Relaxed structures: I4/mmm HfH2(101) on Cm AlGa3N4(010) [wurtzite (11-20)]

6 cells of HfH2(101) on 1 of AlGa3N4(010), with [10-1] along [001]; the film is strained by −0.7% and −0.8% in the plane and +1.0% along its normal. The learned potential PET-MAD placed the film on the substrate, for up to three pairs of terminations. DFT then relaxed up to 6 Å on each side of the interface, with the rest of the substrate held and the rest of the film rigid, and the same atoms of each slab alone.

The interface (12 Al, 36 Ga, 48 H, 24 Hf and 48 N atoms), relaxed in r2SCAN+rVV10:
168
Lattice="5.4754 0 0 0.0009 10.2742 0 0 0 43.2" pbc="T T F"
N 0.877 0.645 7.208
N 2.756 3.216 7.316
N 0.904 5.853 7.25
N 2.712 8.364 7.264
Ga 1.083 2.449 7.473
Ga 2.538 5.029 7.457
Al 1.093 7.612 7.491
Ga 2.558 10.172 7.46
Ga 5.45 0.002 8.777
N 3.646 0.691 8.817
Al 3.665 2.589 8.809
N 5.436 3.203 8.827
Ga 5.462 5.155 8.777
N 3.65 5.781 8.818
Ga 3.67 7.72 8.788
N 0.036 8.324 8.842
Ga 2.737 0.014 10.434
N 0.9 0.633 10.397
Ga 0.919 2.582 10.434
N 2.783 3.173 10.415
Ga 2.731 5.136 10.428
N 0.909 5.814 10.402
Al 0.922 7.716 10.434
N 2.714 8.336 10.41
N 3.658 0.689 11.991
Al 3.653 2.587 11.991
N 5.441 3.205 11.991
Ga 0.01 5.158 11.991
N 3.652 5.774 11.991
Ga 3.652 7.718 11.991
N 0.042 8.312 11.991
Ga 0.001 10.273 11.991
Ga 2.747 0.021 13.571
N 0.914 0.637 13.571
Ga 0.914 2.581 13.571
N 2.779 3.175 13.571
Ga 2.738 5.136 13.571
N 0.921 5.827 13.571
Al 0.916 7.724 13.571
N 2.704 8.342 13.571
N 3.658 0.689 15.152
Al 3.653 2.587 15.152
N 5.441 3.205 15.152
Ga 0.01 5.158 15.152
N 3.652 5.774 15.152
Ga 3.652 7.718 15.152
N 0.042 8.312 15.152
Ga 0.001 10.273 15.152
Ga 2.747 0.021 16.733
N 0.914 0.637 16.733
Ga 0.914 2.581 16.733
N 2.779 3.175 16.733
Ga 2.738 5.136 16.733
N 0.921 5.827 16.733
Al 0.916 7.724 16.733
N 2.704 8.342 16.733
N 3.658 0.689 18.314
Al 3.653 2.587 18.314
N 5.441 3.205 18.314
Ga 0.01 5.158 18.314
N 3.652 5.774 18.314
Ga 3.652 7.718 18.314
N 0.042 8.312 18.314
Ga 0.001 10.273 18.314
Ga 2.756 0.023 19.913
N 0.921 0.638 19.9
Ga 0.915 2.576 19.906
N 2.778 3.174 19.898
Ga 2.732 5.134 19.885
N 0.921 5.824 19.871
Al 0.916 7.726 19.875
N 2.701 8.347 19.88
Ga 5.462 5.126 21.418
N 0.022 8.338 21.422
Ga 0.02 0.018 21.496
N 3.671 0.687 21.512
Al 3.657 2.578 21.479
N 5.45 3.183 21.497
N 3.645 5.773 21.46
Ga 3.653 7.724 21.451
N 0.936 5.835 22.916
Ga 2.715 5.1 23.025
Al 0.905 7.708 22.954
N 2.655 8.399 22.983
Ga 2.782 0.064 23.139
N 0.927 0.653 23.113
N 2.781 3.144 23.072
Ga 0.907 2.617 23.156
Ga 5.474 5.394 24.502
N 5.429 8.142 24.474
Al 3.756 2.581 24.61
N 5.411 3.418 24.628
N 3.502 5.814 24.59
Ga 3.531 7.765 24.552
Ga 0.113 10.073 24.654
N 3.717 0.632 24.839
H 1.866 4.004 26.25
H 1.857 7.675 26.207
H 1.687 1.002 26.401
H 4.436 2.353 26.614
Hf 2.7 5.837 26.573
Hf 5.447 7.648 26.637
H 4.548 9.379 26.636
H 4.598 5.873 26.721
Hf 2.65 9.468 26.727
Hf 5.417 4.05 26.797
Hf 5.404 0.754 27.195
Hf 2.623 2.512 27.276
H 0.848 5.877 27.592
H 3.49 7.664 27.575
H 3.53 4.246 27.693
H 0.831 9.272 27.695
H 3.473 0.741 27.765
H 0.724 2.494 27.787
H 2.601 5.913 28.917
H 5.323 7.588 28.909
H 2.567 9.301 28.933
H 5.301 4.221 29
H 5.267 0.735 29.178
H 2.534 2.481 29.234
Hf 3.438 7.596 29.626
Hf 3.436 4.237 29.738
Hf 0.718 5.914 29.665
Hf 0.701 9.27 29.722
Hf 3.376 0.704 29.799
Hf 0.63 2.501 29.802
H 1.505 4.213 30.442
H 4.271 5.931 30.404
H 1.534 7.588 30.414
H 4.249 9.278 30.426
H 1.462 0.754 30.465
H 4.195 2.468 30.472
H 3.183 0.755 31.784
H 0.445 2.467 31.784
H 3.183 4.18 31.784
H 0.446 5.892 31.784
H 3.184 7.604 31.784
H 0.446 9.317 31.784
Hf 1.279 0.755 32.47
Hf 4.017 2.467 32.47
Hf 1.279 4.18 32.47
Hf 4.017 5.892 32.47
Hf 1.28 7.605 32.47
Hf 4.017 9.317 32.47
H 4.854 0.757 33.221
H 2.117 2.47 33.221
H 4.854 4.182 33.221
H 2.117 5.894 33.221
H 4.855 7.607 33.221
H 2.117 9.319 33.221
H 1.055 0.754 34.541
H 3.793 2.466 34.541
H 1.055 4.179 34.541
H 3.793 5.891 34.541
H 1.056 7.604 34.541
H 3.793 9.316 34.541
Hf 4.61 0.752 35.247
Hf 1.873 2.464 35.247
Hf 4.611 4.177 35.247
Hf 1.873 5.889 35.247
Hf 4.611 7.602 35.247
Hf 1.873 9.314 35.247
H 2.74 0.757 36.068
H 0.003 2.469 36.068
H 2.741 4.181 36.068
H 0.003 5.894 36.068
H 2.741 7.606 36.068
H 0.003 9.319 36.068

The strained slab of I4/mmm HfH2(101) alone (48 H and 24 Hf atoms), relaxed in r2SCAN+rVV10:
72
Lattice="5.4754 0 0 0.0009 10.2742 0 0 0 23.04" pbc="T T F"
H 2.126 0.94 6.57
H 4.863 2.652 6.57
H 2.126 4.364 6.57
H 4.863 6.077 6.57
H 2.126 7.789 6.57
H 4.864 9.501 6.57
Hf 0.269 0.94 7.441
Hf 3.006 2.652 7.441
Hf 0.269 4.364 7.441
Hf 3.006 6.077 7.441
Hf 0.269 7.789 7.441
Hf 3.007 9.501 7.441
H 3.82 0.939 8.081
H 1.083 2.651 8.081
H 3.82 4.364 8.081
H 1.083 6.076 8.081
H 3.821 7.789 8.081
H 1.083 9.501 8.081
H 5.473 0.936 9.416
H 2.735 2.649 9.416
H 5.473 4.361 9.416
H 2.736 6.074 9.416
H 5.474 7.786 9.416
H 2.736 9.498 9.416
Hf 3.54 0.936 10.158
Hf 0.803 2.648 10.159
Hf 3.541 4.36 10.159
Hf 0.803 6.073 10.159
Hf 3.541 7.785 10.159
Hf 0.803 9.498 10.159
H 1.625 0.935 10.851
H 4.363 2.648 10.851
H 1.625 4.36 10.851
H 4.363 6.072 10.851
H 1.626 7.785 10.851
H 4.363 9.497 10.851
H 3.257 0.931 12.19
H 0.52 2.643 12.19
H 3.258 4.356 12.19
H 0.52 6.068 12.19
H 3.258 7.78 12.19
H 0.521 9.493 12.19
Hf 1.353 0.931 12.875
Hf 4.091 2.643 12.875
Hf 1.354 4.356 12.875
Hf 4.092 6.068 12.875
Hf 1.354 7.781 12.875
Hf 4.092 9.493 12.875
H 4.929 0.933 13.627
H 2.191 2.645 13.627
H 4.929 4.358 13.627
H 2.191 6.07 13.627
H 4.929 7.783 13.627
H 2.192 9.495 13.627
H 1.129 0.93 14.947
H 3.867 2.642 14.947
H 1.13 4.355 14.947
H 3.868 6.067 14.947
H 1.13 7.779 14.947
H 3.868 9.492 14.947
Hf 4.685 0.928 15.653
Hf 1.947 2.64 15.653
Hf 4.685 4.353 15.653
Hf 1.948 6.065 15.653
Hf 4.685 7.777 15.653
Hf 1.948 9.49 15.653
H 2.815 0.933 16.474
H 0.077 2.645 16.474
H 2.815 4.357 16.474
H 0.077 6.07 16.474
H 2.815 7.782 16.474
H 0.078 9.494 16.474
